Relaxed crystal structures

Li2BaS2 (I4/mmm), relaxed in r2SCANh:
{"group": "I4/mmm", "cell": {"a": 3.964, "c": 12.9}, "sites": [["Li", "4d", 0, 0.5, 0.25], ["Ba", "2a", 0, 0, 0], ["S", "4e", 0, 0, 0.3599]]}

BaS (Fm-3m), relaxed in r2SCANh:
{"group": "Fm-3m", "cell": {"a": 6.425}, "sites": [["Ba", "4a", 0, 0, 0], ["S", "4b", 0.5, 0.5, 0.5]]}

BaLu2S4 (Pnma), relaxed in r2SCANh:
{"group": "Pnma", "cell": {"a": 12.167, "b": 3.966, "c": 14.296}, "sites": [["Ba", "4c", 0.7586, 0.25, 0.6629], ["Lu", "4c", 0.4208, 0.25, 0.1007], ["Lu", "4c", 0.4356, 0.25, 0.6086], ["S", "4c", 0.2061, 0.25, 0.1576], ["S", "4c", 0.1215, 0.25, 0.4765], ["S", "4c", 0.5242, 0.25, 0.7833], ["S", "4c", 0.4183, 0.25, 0.4242]]}

BaSr3S4 (Pm-3m), relaxed in r2SCANh:
{"group": "Pm-3m", "cell": {"a": 6.154}, "sites": [["Ba", "1a", 0, 0, 0], ["Sr", "3c", 0, 0.5, 0.5], ["S", "3d", 0.5, 0, 0], ["S", "1b", 0.5, 0.5, 0.5]]}

BaCa4S5 (C2/m), relaxed in r2SCANh:
{"group": "C2/m", "cell": {"a": 13.727, "b": 4.124, "c": 10.181, "beta": 119.48}, "sites": [["Ba", "2a", 0, 0, 0], ["Ca", "4i", 0.1992, 0, 0.7916], ["Ca", "4i", 0.4017, 0, 0.5967], ["S", "4i", 0.2061, 0, 0.3144], ["S", "4i", 0.6094, 0, 0.8879], ["S", "2c", 0, 0, 0.5]]}

BaSr4S5 (P4/mmm), relaxed in r2SCANh:
{"group": "P4/mmm", "cell": {"a": 6.129, "c": 30.622}, "sites": [["Ba", "2g", 0, 0, 0.1979], ["Ba", "2g", 0, 0, 0.3994], ["Sr", "1a", 0, 0, 0], ["Sr", "1c", 0.5, 0.5, 0], ["Sr", "2h", 0.5, 0.5, 0.1992], ["Sr", "2h", 0.5, 0.5, 0.3997], ["Sr", "4i", 0, 0.5, 0.0984], ["Sr", "4i", 0, 0.5, 0.299], ["Sr", "2e", 0, 0.5, 0.5], ["S", "2g", 0, 0, 0.0962], ["S", "2g", 0, 0, 0.2987], ["S", "1b", 0, 0, 0.5], ["S", "2h", 0.5, 0.5, 0.0996], ["S", "2h", 0.5, 0.5, 0.2994], ["S", "1d", 0.5, 0.5, 0.5], ["S", "2f", 0, 0.5, 0], ["S", "4i", 0, 0.5, 0.1988], ["S", "4i", 0, 0.5, 0.3995]]}

BaSr4S5 (Immm), relaxed in r2SCANh:
{"group": "Immm", "cell": {"a": 4.316, "b": 21.642, "c": 6.129}, "sites": [["Ba", "2a", 0, 0, 0], ["Sr", "4g", 0, 0.2022, 0], ["Sr", "4g", 0, 0.3981, 0], ["S", "2c", 0.5, 0.5, 0], ["S", "4h", 0, 0.1993, 0.5], ["S", "4h", 0, 0.394, 0.5]]}

BaSr4S5 (R-3m), relaxed in r2SCANh:
{"group": "R-3m", "cell": {"a": 4.319, "c": 53.013}, "sites": [["Ba", "3a", 0, 0, 0], ["Sr", "6c", 0, 0, 0.1992], ["Sr", "6c", 0, 0, 0.4023], ["S", "6c", 0, 0, 0.1015], ["S", "6c", 0, 0, 0.2969], ["S", "3b", 0, 0, 0.5]]}
